Relaxed surfaces of Nb3AsSi5 (C2)

Miller indices refer to the conventional cell with roughly a = 4.8 Å, b = 8.4 Å, c = 6.6 Å, beta = 90.4°. A slab's termination, or an adsorbate's site, needn't be the most stable one. Unless it was free, the lattice is the bulk crystal's, which may come from another functional.

A (001) slab with H added as an adsorbate (6 As, 1 H, 18 Nb and 30 Si atoms), relaxed in r2SCAN+rVV10 with the first 36 atoms held:
55
Lattice="7.2187 4.1709 0 -7.2187 4.1709 0 0 0 25.8031" pbc="T T F"
As 0.73 1.764 5.517
As -1.676 5.935 5.517
As 3.136 5.935 5.517
Si -2.032 2.656 6.229
Si 2.781 2.656 6.229
Si 0.375 6.827 6.229
Nb -4.737 4.139 6.273
Nb 0.076 4.139 6.273
Nb 4.888 4.139 6.273
Nb 1.182 2.063 8.334
Nb -1.224 6.234 8.334
Nb 3.588 6.234 8.334
Si -1.28 3.504 8.354
Si 3.532 3.504 8.354
Si -3.546 4.828 8.373
Si 1.266 4.828 8.373
Si 6.079 4.828 8.373
Si 1.126 7.675 8.354
Si -3.575 3.488 10.542
Si 1.238 3.488 10.542
Si -6.038 4.805 10.488
Si -1.225 4.805 10.488
Si 3.587 4.805 10.488
Si -1.169 7.659 10.542
Nb -1.224 2.08 10.555
Nb 3.589 2.08 10.555
Nb 1.183 6.251 10.555
As -0.023 1.323 12.748
Si -2.429 2.841 12.748
Si 2.384 2.841 12.748
Nb -4.835 4.176 12.748
Nb -0.023 4.176 12.748
Nb 4.79 4.176 12.748
As -2.429 5.494 12.748
As 2.384 5.494 12.748
Si -0.023 7.012 12.748
Nb 1.188 2.086 14.95
Nb -1.229 6.274 14.898
Nb 3.575 6.258 14.903
Si -1.307 3.523 15
Si 3.5 3.506 14.959
Si 1.203 4.79 14.996
Si 6.014 4.794 15.028
Si 1.113 7.672 14.952
Si -3.614 4.766 15.089
Nb 1.124 6.248 17.033
Nb -1.253 2.064 17.081
Nb 3.62 2.143 17.081
Si 3.673 4.771 17.149
Si 1.085 0.699 17.196
Si 0.86 3.59 17.165
Si -1.297 4.978 17.219
Si -1.214 7.601 17.204
Si -3.674 3.018 17.382
H 2.172 1.285 18.233

A (001) slab with H added as an adsorbate (6 As, 1 H, 18 Nb and 30 Si atoms), relaxed in r2SCAN+rVV10 with the first 36 atoms held:
55
Lattice="7.2187 4.1709 0 -7.2187 4.1709 0 0 0 25.8031" pbc="T T F"
As 0.73 1.764 5.517
As -1.676 5.935 5.517
As 3.136 5.935 5.517
Si -2.032 2.656 6.229
Si 2.781 2.656 6.229
Si 0.375 6.827 6.229
Nb -4.737 4.139 6.273
Nb 0.076 4.139 6.273
Nb 4.888 4.139 6.273
Nb 1.182 2.063 8.334
Nb -1.224 6.234 8.334
Nb 3.588 6.234 8.334
Si -1.28 3.504 8.354
Si 3.532 3.504 8.354
Si -3.546 4.828 8.373
Si 1.266 4.828 8.373
Si 6.079 4.828 8.373
Si 1.126 7.675 8.354
Si -3.575 3.488 10.542
Si 1.238 3.488 10.542
Si -6.038 4.805 10.488
Si -1.225 4.805 10.488
Si 3.587 4.805 10.488
Si -1.169 7.659 10.542
Nb -1.224 2.08 10.555
Nb 3.589 2.08 10.555
Nb 1.183 6.251 10.555
As -0.023 1.323 12.748
Si -2.429 2.841 12.748
Si 2.384 2.841 12.748
Nb -4.835 4.176 12.748
Nb -0.023 4.176 12.748
Nb 4.79 4.176 12.748
As -2.429 5.494 12.748
As 2.384 5.494 12.748
Si -0.023 7.012 12.748
Nb 1.195 2.081 14.892
Nb -1.247 6.255 14.936
Nb 3.597 6.26 14.897
Si -1.315 3.508 14.957
Si 3.525 3.48 15.013
Si 1.204 4.781 15.032
Si 6.017 4.785 15.024
Si 1.101 7.68 14.983
Si -3.613 4.827 15.076
Nb -1.192 2.091 17.041
Si -0.968 4.778 17.149
Nb 1.206 6.251 17.075
Si 1.149 0.7 17.172
Si -3.701 3.423 17.19
Si 1.169 3.412 17.206
Si 3.572 4.927 17.164
Si -1.123 7.631 17.209
Nb 3.472 2.095 17.264
H -3.647 6.233 19.073

A (001) slab (6 As, 18 Nb and 30 Si atoms), relaxed in r2SCAN+rVV10 with the first 36 atoms held:
54
Lattice="7.2187 4.1709 0 -7.2187 4.1709 0 0 0 25.8031" pbc="T T F"
As 0.73 1.764 5.517
As -1.676 5.935 5.517
As 3.136 5.935 5.517
Si -2.032 2.656 6.229
Si 2.781 2.656 6.229
Si 0.375 6.827 6.229
Nb -4.737 4.139 6.273
Nb 0.076 4.139 6.273
Nb 4.888 4.139 6.273
Nb 1.182 2.063 8.334
Nb -1.224 6.234 8.334
Nb 3.588 6.234 8.334
Si -1.28 3.504 8.354
Si 3.532 3.504 8.354
Si -3.546 4.828 8.373
Si 1.266 4.828 8.373
Si 6.079 4.828 8.373
Si 1.126 7.675 8.354
Si -3.575 3.488 10.542
Si 1.238 3.488 10.542
Si -6.038 4.805 10.488
Si -1.225 4.805 10.488
Si 3.587 4.805 10.488
Si -1.169 7.659 10.542
Nb -1.224 2.08 10.555
Nb 3.589 2.08 10.555
Nb 1.183 6.251 10.555
As -0.023 1.323 12.748
Si -2.429 2.841 12.748
Si 2.384 2.841 12.748
Nb -4.835 4.176 12.748
Nb -0.023 4.176 12.748
Nb 4.79 4.176 12.748
As -2.429 5.494 12.748
As 2.384 5.494 12.748
Si -0.023 7.012 12.748
Nb 1.188 2.091 14.906
Nb -1.226 6.26 14.914
Nb 3.571 6.262 14.911
Si -1.31 3.511 14.975
Si 3.504 3.513 14.96
Si 1.207 4.793 15.017
Si 6.016 4.79 15.038
Si 1.106 7.69 15.014
Si -3.618 4.783 15.067
Nb -1.229 2.097 17.074
Nb 3.623 2.131 17.066
Si 3.802 4.81 17.134
Nb 1.138 6.218 17.074
Si 1.039 3.497 17.172
Si -1.287 4.869 17.179
Si -1.178 7.585 17.226
Si 1.194 0.899 17.258
Si -3.666 3.335 17.256

A (001) slab (6 As, 18 Nb and 30 Si atoms), relaxed in HSE06+D4 with the first 36 atoms held:
54
Lattice="7.2187 4.1709 0 -7.2187 4.1709 0 0 0 25.8031" pbc="T T F"
As 0.73 1.764 5.517
As -1.676 5.935 5.517
As 3.136 5.935 5.517
Si -2.032 2.656 6.229
Si 2.781 2.656 6.229
Si 0.375 6.827 6.229
Nb -4.737 4.139 6.273
Nb 0.076 4.139 6.273
Nb 4.888 4.139 6.273
Nb 1.182 2.063 8.334
Nb -1.224 6.234 8.334
Nb 3.588 6.234 8.334
Si -1.28 3.504 8.354
Si 3.532 3.504 8.354
Si -3.546 4.828 8.373
Si 1.266 4.828 8.373
Si 6.079 4.828 8.373
Si 1.126 7.675 8.354
Si -3.575 3.488 10.542
Si 1.238 3.488 10.542
Si -6.038 4.805 10.488
Si -1.225 4.805 10.488
Si 3.587 4.805 10.488
Si -1.169 7.659 10.542
Nb -1.224 2.08 10.555
Nb 3.589 2.08 10.555
Nb 1.183 6.251 10.555
As -0.023 1.323 12.748
Si -2.429 2.841 12.748
Si 2.384 2.841 12.748
Nb -4.835 4.176 12.748
Nb -0.023 4.176 12.748
Nb 4.79 4.176 12.748
As -2.429 5.494 12.748
As 2.384 5.494 12.748
Si -0.023 7.012 12.748
Nb 1.193 2.09 14.875
Si -1.303 3.501 14.934
Si 3.506 3.502 14.923
Nb -1.22 6.258 14.885
Nb 3.578 6.257 14.877
Si 1.216 4.798 14.97
Si 6.024 4.792 14.985
Si 1.115 7.685 14.993
Si -3.617 4.779 15.051
Nb -1.223 2.084 17.01
Nb 3.654 2.147 17.027
Nb 1.117 6.193 17.03
Si 0.968 3.534 17.106
Si -1.333 4.836 17.123
Si 3.847 4.778 17.07
Si 1.207 0.971 17.232
Si -3.655 3.212 17.246
Si -1.117 7.632 17.159

A (001) slab with H added as an adsorbate (6 As, 1 H, 18 Nb and 30 Si atoms), relaxed in HSE06+D4 with the first 36 atoms held:
55
Lattice="7.2187 4.1709 0 -7.2187 4.1709 0 0 0 25.8031" pbc="T T F"
As 0.73 1.764 5.517
As -1.676 5.935 5.517
As 3.136 5.935 5.517
Si -2.032 2.656 6.229
Si 2.781 2.656 6.229
Si 0.375 6.827 6.229
Nb -4.737 4.139 6.273
Nb 0.076 4.139 6.273
Nb 4.888 4.139 6.273
Nb 1.182 2.063 8.334
Nb -1.224 6.234 8.334
Nb 3.588 6.234 8.334
Si -1.28 3.504 8.354
Si 3.532 3.504 8.354
Si -3.546 4.828 8.373
Si 1.266 4.828 8.373
Si 6.079 4.828 8.373
Si 1.126 7.675 8.354
Si -3.575 3.488 10.542
Si 1.238 3.488 10.542
Si -6.038 4.805 10.488
Si -1.225 4.805 10.488
Si 3.587 4.805 10.488
Si -1.169 7.659 10.542
Nb -1.224 2.08 10.555
Nb 3.589 2.08 10.555
Nb 1.183 6.251 10.555
As -0.023 1.323 12.748
Si -2.429 2.841 12.748
Si 2.384 2.841 12.748
Nb -4.835 4.176 12.748
Nb -0.023 4.176 12.748
Nb 4.79 4.176 12.748
As -2.429 5.494 12.748
As 2.384 5.494 12.748
Si -0.023 7.012 12.748
Nb 1.189 2.089 14.914
Si 3.5 3.494 14.925
Nb -1.225 6.274 14.865
Nb 3.581 6.255 14.869
Si 1.124 7.656 14.924
Si -1.302 3.515 14.958
Si 1.214 4.793 14.959
Si 6.019 4.793 14.991
Si -3.615 4.769 15.055
Nb -1.246 2.063 17.027
Nb 3.659 2.143 17.039
Nb 1.13 6.234 16.988
Si 1.076 0.71 17.134
Si 0.838 3.598 17.108
Si 3.723 4.753 17.081
Si -1.313 4.944 17.146
Si -1.188 7.587 17.156
Si -3.662 3.015 17.308
H 2.185 1.275 18.163
